Relaxed crystal structures

CaPo (Fm-3m), relaxed in r2SCAN:
{"group": "Fm-3m", "cell": {"a": 6.539}, "sites": [["Ca", "4a", 0, 0, 0], ["Po", "4b", 0.5, 0.5, 0.5]]}

Ca4N2HBr (R-3m), relaxed in r2SCAN:
{"group": "R-3m", "cell": {"a": 3.636, "c": 38.028}, "sites": [["Ca", "6c", 0, 0, 0.1079], ["Ca", "6c", 0, 0, 0.3768], ["N", "6c", 0, 0, 0.2576], ["H", "3a", 0, 0, 0], ["Br", "3b", 0, 0, 0.5]]}

Sr2Ca4N3Cl3 (P-3m1), relaxed in r2SCAN:
{"group": "P-3m1", "cell": {"a": 3.723, "c": 20.228}, "sites": [["Sr", "2d", "1/3", "2/3", 0.3896], ["Ca", "2c", 0, 0, 0.2618], ["Ca", "2d", "1/3", "2/3", 0.9403], ["N", "1a", 0, 0, 0], ["N", "2d", "1/3", "2/3", 0.6785], ["Cl", "1b", 0, 0, 0.5], ["Cl", "2d", "1/3", "2/3", 0.1608]]}
